Relaxed crystal structures

NaBa2Nb5O15 (P4bm), relaxed in HSE06:
{"group": "P4bm", "cell": {"a": 12.427, "c": 4.059}, "sites": [["Na", "2a", 0, 0, 0.0032], ["Ba", "4c", 0.1713, 0.6713, 0.0469], ["Nb", "2b", 0.5, 0, 0.5368], ["Nb", "8d", 0.075, 0.2086, 0.5418], ["O", "2b", 0.5, 0, 0.0907], ["O", "4c", 0.2823, 0.7823, 0.587], ["O", "8d", 0.0059, 0.6565, 0.5952], ["O", "8d", 0.0691, 0.8585, 0.6051], ["O", "8d", 0.077, 0.2046, 0.0964]]}

NaNbO3 (R-3), relaxed in HSE06:
{"group": "R-3", "cell": {"a": 5.329, "c": 15.724}, "sites": [["Na", "6c", 0, 0, 0.3582], ["Nb", "6c", 0, 0, 0.1492], ["O", "18f", 0.3235, 0.0548, 0.2376]]}

BaNb2O6 (P-3), relaxed in HSE06:
{"group": "P-3", "cell": {"a": 5.339, "c": 5.697}, "sites": [["Ba", "1a", 0, 0, 0], ["Nb", "2d", "1/3", "2/3", 0.5316], ["O", "6g", 0.9974, 0.3931, 0.6954]]}

BaNb2O6 (P-3c1), relaxed in HSE06:
{"group": "P-3c1", "cell": {"a": 5.335, "c": 11.389}, "sites": [["Ba", "2a", 0, 0, 0.25], ["Nb", "4d", "1/3", "2/3", 0.0156], ["O", "12g", 0.9975, 0.3923, 0.0977]]}

BaNb2O6 (Pbcn), relaxed in HSE06:
{"group": "Pbcn", "cell": {"a": 15.832, "b": 6.309, "c": 5.316}, "sites": [["Ba", "4c", 0, 0.2337, 0.75], ["Nb", "8d", 0.171, 0.3202, 0.2821], ["O", "8d", 0.0956, 0.1238, 0.353], ["O", "8d", 0.1128, 0.4532, 0.0044], ["O", "8d", 0.2529, 0.1667, 0.089]]}

Ba4Nb6O19 (I23), relaxed in HSE06:
{"group": "I23", "cell": {"a": 9.602}, "sites": [["Ba", "8c", 0.1516, 0.1516, 0.1516], ["Nb", "12e", 0.3412, 0.5, 0], ["O", "12d", 0.3654, 0, 0], ["O", "24f", 0.3494, 0.2925, 0.9862], ["O", "2a", 0, 0, 0]]}

NaNbO3 (Fddd), relaxed in HSE06:
{"group": "Fddd", "origin": 2, "cell": {"a": 6.732, "b": 8.132, "c": 19.272}, "sites": [["Na", "16g", 0.125, 0.125, 0.0552], ["Nb", "16g", 0.125, 0.125, 0.5449], ["O", "16e", 0.4403, 0.125, 0.125], ["O", "32h", 0.115, 0.3556, 0.7301]]}

BaNb2O6 (Fddd), relaxed in HSE06:
{"group": "Fddd", "origin": 2, "cell": {"a": 7.638, "b": 7.685, "c": 18.595}, "sites": [["Ba", "8a", 0.125, 0.125, 0.125], ["Nb", "16g", 0.125, 0.125, 0.5408], ["O", "16e", 0.4675, 0.125, 0.125], ["O", "32h", 0.0923, 0.3729, 0.7293]]}

BaNb2O6 (P-1), relaxed in r2SCAN:
{"group": "P-1", "cell": {"a": 5.513, "b": 5.36, "c": 10.098, "alpha": 105.33, "beta": 72.12, "gamma": 91.39}, "sites": [["Ba", "2i", 0.8814, 0.365, 0.2188], ["Nb", "2i", 0.4643, 0.7953, 0.0898], ["Nb", "2i", 0.2918, 0.9231, 0.4281], ["O", "2i", 0.735, 0.3385, 0.7398], ["O", "2i", 0.4895, 0.9526, 0.7477], ["O", "2i", 0.9854, 0.1574, 0.4282], ["O", "2i", 0.5802, 0.7641, 0.4506], ["O", "2i", 0.7386, 0.9914, 0.9684], ["O", "2i", 0.2799, 0.4861, 0.9861]]}
